Relaxed crystal structures

Gd11InAl20O48 (F222), relaxed in r2SCAN:
{"group": "F222", "cell": {"a": 12.058, "b": 17.095, "c": 17.138}, "sites": [["Gd", "4a", 0, 0, 0], ["Gd", "4b", 0, 0, 0.5], ["Gd", "4c", 0.25, 0.25, 0.25], ["Gd", "16k", 0.1248, 0.1875, 0.0627], ["Gd", "16k", 0.1262, 0.0629, 0.6873], ["In", "4d", 0.25, 0.25, 0.75], ["Al", "8e", 0.2502, 0, 0], ["Al", "8j", 0.5038, 0.25, 0.25], ["Al", "16k", 0.1243, 0.1251, 0.3748], ["Al", "16k", 0.125, 0.0626, 0.1878], ["Al", "16k", 0.1247, 0.1878, 0.5622], ["Al", "16k", 0.1268, 0.1258, 0.8751], ["O", "16k", 0.0223, 0.0854, 0.1175], ["O", "16k", 0.0235, 0.1161, 0.5844], ["O", "16k", 0.075, 0.0671, 0.2848], ["O", "16k", 0.0755, 0.2148, 0.9336], ["O", "16k", 0.0911, 0.224, 0.3249], ["O", "16k", 0.1013, 0.1763, 0.7754], ["O", "16k", 0.1569, 0.0263, 0.4244], ["O", "16k", 0.1566, 0.0754, 0.9739], ["O", "16k", 0.1743, 0.0348, 0.8167], ["O", "16k", 0.1736, 0.1835, 0.4646], ["O", "16k", 0.2264, 0.166, 0.6328], ["O", "16k", 0.2271, 0.1339, 0.1656]]}

Gd11Al20SbO48 (F222), relaxed in r2SCAN:
{"group": "F222", "cell": {"a": 12.104, "b": 17.122, "c": 17.142}, "sites": [["Gd", "4a", 0, 0, 0], ["Gd", "4b", 0, 0, 0.5], ["Gd", "4c", 0.25, 0.25, 0.25], ["Gd", "16k", 0.125, 0.1874, 0.0626], ["Gd", "16k", 0.1255, 0.0626, 0.6874], ["Al", "8e", 0.25, 0, 0], ["Al", "8j", 0.5003, 0.25, 0.25], ["Al", "16k", 0.1249, 0.0625, 0.1876], ["Al", "16k", 0.1249, 0.125, 0.3749], ["Al", "16k", 0.125, 0.1248, 0.8754], ["Al", "16k", 0.1245, 0.1875, 0.562], ["Sb", "4d", 0.25, 0.25, 0.75], ["O", "16k", 0.0232, 0.0846, 0.1165], ["O", "16k", 0.0232, 0.1163, 0.5846], ["O", "16k", 0.0761, 0.0666, 0.285], ["O", "16k", 0.0757, 0.215, 0.9334], ["O", "16k", 0.093, 0.1741, 0.7762], ["O", "16k", 0.093, 0.2237, 0.3252], ["O", "16k", 0.1564, 0.0753, 0.9739], ["O", "16k", 0.1568, 0.0264, 0.4247], ["O", "16k", 0.174, 0.0349, 0.8167], ["O", "16k", 0.1737, 0.1834, 0.4647], ["O", "16k", 0.2266, 0.1337, 0.1654], ["O", "16k", 0.2271, 0.1645, 0.632]]}

Gd12Al20O47S (P1), relaxed in r2SCAN:
{"group": "P1", "cell": {"a": 10.538, "b": 10.523, "c": 10.577, "alpha": 109.27, "beta": 109.71, "gamma": 109.5}, "sites": [["Gd", "1a", 0.125, 0.875, 0.75], ["Gd", "1a", 0.8714, 0.1079, 0.2379], ["Gd", "1a", 0.1216, 0.7436, 0.3727], ["Gd", "1a", 0.8727, 0.2451, 0.6205], ["Gd", "1a", 0.3764, 0.626, 0.2484], ["Gd", "1a", 0.6246, 0.37, 0.7478], ["Gd", "1a", 0.3781, 0.2477, 0.1213], ["Gd", "1a", 0.6221, 0.7436, 0.8693], ["Gd", "1a", 0.7459, 0.6225, 0.3711], ["Gd", "1a", 0.254, 0.3626, 0.6391], ["Gd", "1a", 0.2494, 0.8735, 0.1241], ["Gd", "1a", 0.7444, 0.1174, 0.8688], ["Al", "1a", -0.0028, -0.0083, -0.0077], ["Al", "1a", -0.0026, -0.0067, 0.4954], ["Al", "1a", 0.4969, -0.0041, 0.4972], ["Al", "1a", 0.4977, 0.4961, 0.4971], ["Al", "1a", -0.0109, 0.5067, 0.5113], ["Al", "1a", 0.4995, -0.0033, -0.0013], ["Al", "1a", 0.5018, 0.498, 0.0006], ["Al", "1a", -0.0008, 0.4975, -0.0055], ["Al", "1a", 0.3749, 0.1185, 0.7477], ["Al", "1a", 0.6232, 0.8725, 0.2479], ["Al", "1a", 0.3715, 0.746, 0.6235], ["Al", "1a", 0.6212, 0.2467, 0.3749], ["Al", "1a", 0.1239, 0.3565, 0.2073], ["Al", "1a", 0.8728, 0.6235, 0.7517], ["Al", "1a", 0.1238, 0.2451, 0.8705], ["Al", "1a", 0.8734, 0.7448, 0.1224], ["Al", "1a", 0.7516, 0.3719, 0.1256], ["Al", "1a", 0.251, 0.6247, 0.8751], ["Al", "1a", 0.2471, 0.1217, 0.3722], ["Al", "1a", 0.7469, 0.8698, 0.6204], ["S", "1a", 0.1039, 0.3943, 0.4081], ["O", "1a", 0.9142, 0.6193, 0.6021], ["O", "1a", 0.9821, 0.2982, 0.8782], ["O", "1a", 0.0156, 0.6933, 0.1149], ["O", "1a", 0.4231, 0.315, 0.8049], ["O", "1a", 0.5795, 0.6776, 0.1952], ["O", "1a", 0.516, 0.8971, 0.8187], ["O", "1a", 0.483, 0.0972, 0.1793], ["O", "1a", 0.9734, 0.1645, 0.0786], ["O", "1a", 0.0171, 0.817, 0.9002], ["O", "1a", 0.4286, 0.6042, 0.6176], ["O", "1a", 0.5778, 0.3967, 0.3823], ["O", "1a", 0.515, 0.1112, 0.6935], ["O", "1a", 0.483, 0.8819, 0.302], ["O", "1a", 0.0781, 0.1906, 0.6764], ["O", "1a", 0.9167, 0.7974, 0.3161], ["O", "1a", 0.6786, 0.5951, 0.9808], ["O", "1a", 0.3186, 0.3961, 0.0099], ["O", "1a", 0.097, 0.106, 0.4172], ["O", "1a", 0.8975, 0.8798, 0.576], ["O", "1a", 0.614, 0.1932, 0.5164], ["O", "1a", 0.3783, 0.7973, 0.4795], ["O", "1a", 0.6982, 0.1762, 0.0798], ["O", "1a", 0.3032, 0.8194, 0.9201], ["O", "1a", 0.8812, 0.8943, 0.0757], ["O", "1a", 0.1176, 0.0964, 0.9169], ["O", "1a", 0.8021, 0.3779, 0.9815], ["O", "1a", 0.1979, 0.6176, 0.0156], ["O", "1a", 0.8168, 0.3061, 0.425], ["O", "1a", 0.1797, 0.7063, 0.5891], ["O", "1a", 0.397, 0.3169, 0.5163], ["O", "1a", 0.5971, 0.6756, 0.478], ["O", "1a", 0.6938, 0.0118, 0.6131], ["O", "1a", 0.3012, 0.9794, 0.3803], ["O", "1a", 0.6776, 0.5747, 0.6956], ["O", "1a", 0.3231, 0.4122, 0.2848], ["O", "1a", 0.0967, 0.4814, 0.6848], ["O", "1a", 0.8971, 0.5187, 0.3219], ["O", "1a", 0.6137, 0.914, 0.0966], ["O", "1a", 0.3842, 0.0772, 0.8988], ["O", "1a", 0.7992, 0.9103, 0.8125], ["O", "1a", 0.1943, 0.0776, 0.1779], ["O", "1a", 0.8182, 0.0139, 0.3965], ["O", "1a", 0.1791, 0.9799, 0.5984], ["O", "1a", 0.4012, 0.5787, 0.8835], ["O", "1a", 0.5999, 0.4164, 0.1157], ["O", "1a", 0.8814, 0.4801, 0.8018], ["O", "1a", 0.1164, 0.5109, 0.1816]]}

Gd11BiAl20O48 (F222), relaxed in r2SCAN:
{"group": "F222", "cell": {"a": 12.122, "b": 17.136, "c": 17.144}, "sites": [["Gd", "4a", 0, 0, 0], ["Gd", "4b", 0, 0, 0.5], ["Gd", "4c", 0.25, 0.25, 0.25], ["Gd", "16k", 0.1252, 0.0623, 0.6874], ["Gd", "16k", 0.1251, 0.1874, 0.0625], ["Bi", "4d", 0.25, 0.25, 0.75], ["Al", "8e", 0.2499, 0, 0], ["Al", "8j", 0.001, 0.25, 0.25], ["Al", "16k", 0.1244, 0.1245, 0.8755], ["Al", "16k", 0.1249, 0.0625, 0.1876], ["Al", "16k", 0.1252, 0.125, 0.3749], ["Al", "16k", 0.1245, 0.1874, 0.562], ["O", "16k", 0.0231, 0.1163, 0.5847], ["O", "16k", 0.0236, 0.0844, 0.1161], ["O", "16k", 0.0764, 0.0665, 0.2851], ["O", "16k", 0.0759, 0.2151, 0.9333], ["O", "16k", 0.0899, 0.1733, 0.7765], ["O", "16k", 0.0938, 0.2236, 0.3253], ["O", "16k", 0.1563, 0.0752, 0.9739], ["O", "16k", 0.1568, 0.0264, 0.4248], ["O", "16k", 0.1738, 0.035, 0.8167], ["O", "16k", 0.1738, 0.1834, 0.4647], ["O", "16k", 0.2265, 0.1336, 0.1653], ["O", "16k", 0.2273, 0.1639, 0.6317]]}

Gd11ScAl20O48 (F222), relaxed in r2SCAN:
{"group": "F222", "cell": {"a": 12.047, "b": 17.074, "c": 17.114}, "sites": [["Gd", "4a", 0, 0, 0], ["Gd", "4b", 0, 0, 0.5], ["Gd", "4c", 0.25, 0.25, 0.25], ["Gd", "16k", 0.1247, 0.1875, 0.0627], ["Gd", "16k", 0.1259, 0.0634, 0.6877], ["Sc", "4d", 0.25, 0.25, 0.75], ["Al", "8e", 0.2504, 0, 0], ["Al", "8j", 0.5045, 0.25, 0.25], ["Al", "16k", 0.1242, 0.1251, 0.3749], ["Al", "16k", 0.1251, 0.0625, 0.1877], ["Al", "16k", 0.1251, 0.1881, 0.5627], ["Al", "16k", 0.1272, 0.1263, 0.8746], ["O", "16k", 0.0222, 0.0853, 0.1176], ["O", "16k", 0.0238, 0.1162, 0.5844], ["O", "16k", 0.0749, 0.0671, 0.2847], ["O", "16k", 0.0755, 0.2146, 0.9336], ["O", "16k", 0.0907, 0.2239, 0.3249], ["O", "16k", 0.1033, 0.1774, 0.7756], ["O", "16k", 0.1568, 0.0262, 0.4243], ["O", "16k", 0.1571, 0.0756, 0.9736], ["O", "16k", 0.1738, 0.1834, 0.465], ["O", "16k", 0.1746, 0.035, 0.8168], ["O", "16k", 0.2259, 0.1677, 0.6349], ["O", "16k", 0.2272, 0.134, 0.1656]]}

Gd11YAl20O48 (F222), relaxed in r2SCAN:
{"group": "F222", "cell": {"a": 12.096, "b": 17.112, "c": 17.115}, "sites": [["Gd", "4a", 0, 0, 0], ["Gd", "4b", 0, 0, 0.5], ["Gd", "4c", 0.25, 0.25, 0.25], ["Gd", "16k", 0.1251, 0.0627, 0.6876], ["Gd", "16k", 0.1249, 0.1875, 0.0625], ["Y", "4d", 0.25, 0.25, 0.75], ["Al", "8e", 0.2501, 0, 0], ["Al", "8j", 0.5008, 0.25, 0.25], ["Al", "16k", 0.1251, 0.0625, 0.1875], ["Al", "16k", 0.1248, 0.125, 0.375], ["Al", "16k", 0.1254, 0.1253, 0.8748], ["Al", "16k", 0.1251, 0.1877, 0.5627], ["O", "16k", 0.0231, 0.0848, 0.1166], ["O", "16k", 0.0235, 0.1164, 0.5846], ["O", "16k", 0.0758, 0.0668, 0.2849], ["O", "16k", 0.0759, 0.2149, 0.9333], ["O", "16k", 0.0928, 0.2237, 0.3253], ["O", "16k", 0.0953, 0.1753, 0.7761], ["O", "16k", 0.1567, 0.0263, 0.4246], ["O", "16k", 0.1569, 0.0754, 0.9736], ["O", "16k", 0.1742, 0.035, 0.8167], ["O", "16k", 0.174, 0.1833, 0.4651], ["O", "16k", 0.2265, 0.1661, 0.6343], ["O", "16k", 0.2268, 0.1337, 0.1654]]}

Gd11LuAl20O48 (F222), relaxed in r2SCAN:
{"group": "F222", "cell": {"a": 12.081, "b": 17.099, "c": 17.109}, "sites": [["Gd", "4a", 0, 0, 0], ["Gd", "4b", 0, 0, 0.5], ["Gd", "4c", 0.25, 0.25, 0.25], ["Gd", "16k", 0.1253, 0.0629, 0.6877], ["Gd", "16k", 0.1249, 0.1875, 0.0626], ["Lu", "4d", 0.25, 0.25, 0.75], ["Al", "8e", 0.2502, 0, 0], ["Al", "8j", 0.5019, 0.25, 0.25], ["Al", "16k", 0.1251, 0.0625, 0.1875], ["Al", "16k", 0.1246, 0.125, 0.375], ["Al", "16k", 0.1252, 0.1879, 0.5629], ["Al", "16k", 0.1259, 0.1256, 0.8747], ["O", "16k", 0.0229, 0.0849, 0.1168], ["O", "16k", 0.0237, 0.1164, 0.5846], ["O", "16k", 0.0755, 0.0669, 0.2848], ["O", "16k", 0.0758, 0.2148, 0.9334], ["O", "16k", 0.0922, 0.2238, 0.3252], ["O", "16k", 0.0975, 0.1758, 0.776], ["O", "16k", 0.1567, 0.0263, 0.4245], ["O", "16k", 0.1571, 0.0755, 0.9735], ["O", "16k", 0.1744, 0.035, 0.8168], ["O", "16k", 0.174, 0.1833, 0.4652], ["O", "16k", 0.2263, 0.167, 0.6349], ["O", "16k", 0.227, 0.1338, 0.1654]]}
